Relaxed point defects in InSbHf2Ni2 (I-42d)

Each is one defect in a periodic cell, named by the atoms that it adds and removes. Nearby atoms may have rearranged, and its site needn't be the most stable one. Unless it was free, the lattice is the bulk crystal's, which may come from another functional.

One Ni vacancy (Hf20In10Ni19Sb10), relaxed in r2SCAN:
59
Lattice="9.1051 3.035 -6.0829 -3.035 9.1051 -6.0829 -3.035 9.1051 6.0829" pbc="T T T"
In 6.072 9.117 -9.124
Sb 3.049 12.139 -9.128
Ni 4.553 7.524 -7.603
Ni 1.521 10.683 -7.608
Ni 4.559 13.589 -7.61
Sb 6.084 6.07 -6.081
In -3.027 9.116 -6.073
In 3.017 9.106 -6.084
Hf 6.066 9.105 -6.137
Hf -0.052 9.164 -6.087
Sb -0.003 12.138 -6.085
In 3.038 15.173 -6.082
Hf 3.035 6.069 -6.029
Hf 3.038 12.141 -6.032
Hf 3.04 18.212 -6.029
Ni 4.618 4.552 -4.567
Ni 1.45 7.593 -4.572
Ni 7.528 7.585 -4.566
Ni 4.611 10.625 -4.562
Ni 1.451 13.653 -4.554
Ni 1.46 19.73 -4.557
Hf 3.04 3.039 -3.107
Hf -2.991 9.137 -3.134
Hf 3.037 9.107 -3.095
In -3.027 12.13 -3.051
Hf -3.033 15.175 -3.091
Hf 3.036 15.177 -3.096
Hf 0.006 6.07 -2.985
In 3.037 6.073 -3.045
Hf 6.073 6.071 -2.986
Sb -0.005 9.107 -3.039
Sb 6.075 9.108 -3.041
Hf -0.054 12.082 -3.039
In 3.018 12.142 -3.04
Hf 6.064 12.143 -2.984
Sb 0.001 15.159 -3.041
Hf 0.002 18.209 -2.986
Ni 1.513 4.493 -1.525
Ni -1.523 7.645 -1.514
Ni 4.555 7.65 -1.52
Ni 1.518 10.564 -1.519
Ni -1.512 13.715 -1.526
Ni 4.555 13.727 -1.517
Ni -4.545 16.638 -1.513
Hf 3.039 6.069 -0.056
Hf -3.035 12.142 -0.056
Hf 3.038 12.137 -0.058
In -0.001 6.056 0.003
Sb -3.033 9.107 -0.007
Sb 3.037 9.106 0.003
In 0.002 12.138 -0.021
Sb -3.032 15.189 -0.001
Hf 0.043 3.003 0.093
Hf 0.002 9.097 0.065
Ni 1.58 7.584 1.524
Ni -1.577 10.622 1.521
Ni -4.487 13.661 1.522
Sb -3.033 12.14 3.05
In 0 9.106 3.061
